Relaxed structures: Pmc21 AlInN2(010) [wurtzite (10-10)] on Fm-3m RbBr(100)

4 cells of AlInN2(010) on 3 of RbBr(100), with [100] along [001]; the film is strained by +4.3% and −4.2% in the plane and +0.0% along its normal. The learned potential PET-MAD placed the film on the substrate, for up to three pairs of terminations. DFT then relaxed up to 6 Å on each side of the interface, with the rest of the substrate held and the rest of the film rigid, and the same atoms of each slab alone.

The interface (32 Al, 18 Br, 32 In, 64 N and 18 Rb atoms), relaxed in r2SCAN+rVV10:
164
Lattice="4.8483 4.8483 0 -9.6966 4.8483 0 0 0 56" pbc="T T F"
Rb -2.424 2.425 7.51
Rb 2.424 2.425 7.51
Br -4.849 4.847 7.51
Br -0.001 4.847 7.51
Br 4.847 4.847 7.51
Rb -2.424 7.273 7.51
Br -2.429 2.424 10.932
Br 2.419 2.424 10.932
Rb -9.685 4.857 10.924
Rb -4.837 4.857 10.924
Rb 0.011 4.857 10.924
Br -2.429 7.272 10.932
Br 0 0 14.364
Rb -2.424 2.424 14.364
Rb 2.424 2.424 14.364
Br -4.848 4.848 14.364
Br 0 4.848 14.364
Rb -2.424 7.272 14.364
Rb 0 0 17.792
Br -2.424 2.424 17.792
Br 2.424 2.424 17.792
Rb -4.848 4.848 17.792
Rb 0 4.848 17.792
Br -2.424 7.272 17.792
Rb -2.359 2.432 21.151
Br -4.903 4.891 21.236
Br 0.035 4.899 21.179
Rb -2.388 7.227 21.216
Rb 2.35 2.462 21.311
Br -4.797 9.609 21.32
Br -2.208 2.535 24.366
Rb -4.853 4.921 24.575
Rb 0.106 5.07 24.741
Br -2.315 7.195 24.786
Rb -4.712 9.577 24.838
Br 2.212 2.604 25.001
In 1.08 3.022 27.66
N -0.404 4.5 27.695
In -2.634 6.74 27.687
N -4.12 8.198 27.735
N -2.918 2.125 27.833
N -6.455 5.678 27.78
In 3.391 5.52 27.938
In -5.005 4.22 27.989
Al -1.909 3.625 28.493
Al -8.004 4.803 28.515
Al 0.451 5.987 28.536
Al -5.574 7.235 28.508
N 0.401 1.301 28.682
N 2.784 3.676 28.717
N -3.196 4.967 28.701
N -0.885 7.274 28.736
N -1.433 3.108 30.282
N -7.514 4.305 30.299
N 0.973 5.508 30.31
N -5.072 6.74 30.292
Al -0.112 1.81 30.443
Al 2.273 4.192 30.459
Al -3.745 5.451 30.456
Al -1.372 7.829 30.471
N -4.661 3.898 31.231
N 3.815 5.12 31.237
In -3.117 2.355 31.329
N 1.408 2.668 31.267
In -6.748 5.982 31.341
N -2.235 6.312 31.28
In -4.353 8.428 31.347
In -0.704 4.776 31.357
In 1.11 2.973 33.389
In -4.951 4.185 33.389
In 3.534 5.397 33.389
In -2.526 6.609 33.389
N -2.85 2.077 33.496
N -0.426 4.501 33.496
N -6.486 5.713 33.496
N -4.062 8.137 33.496
Al -1.956 3.609 34.328
Al -8.016 4.821 34.328
Al 0.468 6.033 34.328
Al -5.592 7.245 34.328
N 0.37 1.294 34.455
N 2.794 3.718 34.455
N -3.267 4.93 34.455
N -0.842 7.354 34.455
N -1.449 3.111 36.052
N -7.509 4.323 36.052
N 0.976 5.535 36.052
N -5.085 6.747 36.052
Al -0.139 1.791 36.179
Al 2.286 4.215 36.179
Al -3.775 5.428 36.179
Al -1.351 7.852 36.179
N 1.391 2.682 37.013
N -4.669 3.894 37.013
N 3.816 5.106 37.013
N -2.245 6.318 37.013
In -3.132 2.366 37.12
In -0.708 4.79 37.12
In -6.769 6.002 37.12
In -4.345 8.426 37.12
In 1.11 2.973 39.152
In -4.951 4.185 39.152
In 3.534 5.397 39.152
In -2.526 6.609 39.152
N -2.85 2.077 39.259
N -0.426 4.501 39.259
N -6.486 5.713 39.259
N -4.062 8.137 39.259
Al -1.956 3.609 40.091
Al -8.016 4.821 40.091
Al 0.468 6.033 40.091
Al -5.592 7.245 40.091
N 0.37 1.294 40.218
N 2.794 3.718 40.218
N -3.267 4.93 40.218
N -0.842 7.354 40.218
N -1.449 3.111 41.815
N -7.509 4.323 41.815
N 0.976 5.535 41.815
N -5.085 6.747 41.815
Al -0.139 1.791 41.942
Al 2.286 4.215 41.942
Al -3.775 5.428 41.942
Al -1.351 7.852 41.942
N 1.391 2.682 42.776
N -4.669 3.894 42.776
N 3.816 5.106 42.776
N -2.245 6.318 42.776
In -3.132 2.366 42.883
In -0.708 4.79 42.883
In -6.769 6.002 42.883
In -4.345 8.426 42.883
In 1.116 2.962 44.913
In -4.944 4.175 44.913
In 3.541 5.387 44.913
In -2.52 6.599 44.913
N -2.841 2.073 45.01
N -0.417 4.497 45.01
N -6.478 5.709 45.01
N -4.053 8.133 45.01
Al -1.953 3.609 45.796
Al -8.013 4.821 45.796
Al 0.471 6.033 45.796
Al -5.589 7.245 45.796
N 0.373 1.282 45.965
N 2.797 3.707 45.965
N -3.263 4.919 45.965
N -0.839 7.343 45.965
N -1.437 3.09 47.547
N -7.497 4.302 47.547
N 0.988 5.514 47.547
N -5.073 6.726 47.547
Al -0.12 1.776 47.747
Al 2.304 4.2 47.747
Al -3.756 5.412 47.747
Al -1.332 7.837 47.747
In -3.223 2.452 48.433
In -0.799 4.876 48.433
In -6.859 6.088 48.433
In -4.435 8.512 48.433
N 1.382 2.698 48.503
N -4.678 3.91 48.503
N 3.806 5.122 48.503
N -2.254 6.334 48.503

The strained slab of Pmc21 AlInN2(010) [wurtzite (10-10)] alone (32 Al, 32 In and 64 N atoms), relaxed in r2SCAN+rVV10:
128
Lattice="4.8483 4.8483 0 -9.6966 4.8483 0 0 0 34.56" pbc="T T F"
N -2.857 2.096 6.914
N -0.433 4.52 6.914
N -6.493 5.732 6.914
N -4.069 8.157 6.914
In 1.026 3.061 6.97
In -5.034 4.273 6.97
In 3.45 5.485 6.97
In -2.61 6.697 6.97
Al -1.933 3.596 7.651
Al -7.993 4.808 7.651
Al 0.491 6.02 7.651
Al -5.569 7.232 7.651
N 0.39 1.273 7.861
N 2.815 3.697 7.861
N -3.246 4.909 7.861
N -0.822 7.333 7.861
N -1.438 3.101 9.441
N -7.498 4.313 9.441
N 0.986 5.525 9.441
N -5.074 6.737 9.441
Al -0.129 1.792 9.607
Al 2.295 4.217 9.607
Al -3.765 5.429 9.607
Al -1.341 7.853 9.607
N 1.404 2.684 10.4
N -4.657 3.896 10.4
N 3.828 5.108 10.4
N -2.233 6.32 10.4
In -3.12 2.358 10.488
In -0.695 4.782 10.488
In -6.756 5.994 10.488
In -4.332 8.418 10.488
In 1.114 2.975 12.533
In -4.946 4.187 12.533
In 3.538 5.399 12.533
In -2.522 6.612 12.533
N -2.846 2.079 12.64
N -0.422 4.504 12.64
N -6.482 5.716 12.64
N -4.058 8.14 12.64
Al -1.951 3.612 13.472
Al -8.012 4.824 13.472
Al 0.473 6.036 13.472
Al -5.588 7.248 13.472
N 0.374 1.296 13.599
N 2.798 3.72 13.599
N -3.262 4.933 13.599
N -0.838 7.357 13.599
N -1.444 3.114 15.197
N -7.505 4.326 15.197
N 0.98 5.538 15.197
N -5.08 6.75 15.197
Al -0.134 1.794 15.324
Al 2.29 4.218 15.324
Al -3.77 5.43 15.324
Al -1.346 7.854 15.324
N 1.396 2.685 16.157
N -4.664 3.897 16.157
N 3.82 5.109 16.157
N -2.24 6.321 16.157
In -3.128 2.368 16.265
In -0.704 4.793 16.265
In -6.764 6.005 16.265
In -4.34 8.429 16.265
In 1.114 2.975 18.296
In -4.946 4.187 18.296
In 3.538 5.399 18.296
In -2.522 6.612 18.296
N -2.846 2.079 18.403
N -0.422 4.504 18.403
N -6.482 5.716 18.403
N -4.058 8.14 18.403
Al -1.951 3.612 19.235
Al -8.012 4.824 19.235
Al 0.473 6.036 19.235
Al -5.588 7.248 19.235
N 0.374 1.296 19.362
N 2.798 3.72 19.362
N -3.262 4.933 19.362
N -0.838 7.357 19.362
N -1.444 3.114 20.959
N -7.505 4.326 20.959
N 0.98 5.538 20.959
N -5.08 6.75 20.959
Al -0.134 1.794 21.087
Al 2.29 4.218 21.087
Al -3.77 5.43 21.087
Al -1.346 7.854 21.087
N 1.396 2.685 21.92
N -4.664 3.897 21.92
N 3.82 5.109 21.92
N -2.24 6.321 21.92
In -3.128 2.368 22.028
In -0.704 4.793 22.028
In -6.764 6.005 22.028
In -4.34 8.429 22.028
In 1.121 2.965 24.058
In -4.939 4.177 24.058
In 3.545 5.389 24.058
In -2.515 6.601 24.058
N -2.837 2.076 24.155
N -0.413 4.5 24.155
N -6.473 5.712 24.155
N -4.049 8.136 24.155
Al -1.948 3.612 24.94
Al -8.009 4.824 24.94
Al 0.476 6.036 24.94
Al -5.585 7.248 24.94
N 0.378 1.285 25.109
N 2.802 3.709 25.109
N -3.259 4.921 25.109
N -0.834 7.345 25.109
N -1.432 3.092 26.692
N -7.492 4.304 26.692
N 0.992 5.516 26.692
N -5.068 6.729 26.692
Al -0.115 1.779 26.891
Al 2.309 4.203 26.891
Al -3.752 5.415 26.891
Al -1.327 7.839 26.891
In -3.219 2.454 27.577
N 1.387 2.7 27.647
N -4.674 3.912 27.647
In -0.794 4.879 27.577
N 3.811 5.125 27.647
In -6.855 6.091 27.577
N -2.249 6.337 27.647
In -4.431 8.515 27.577
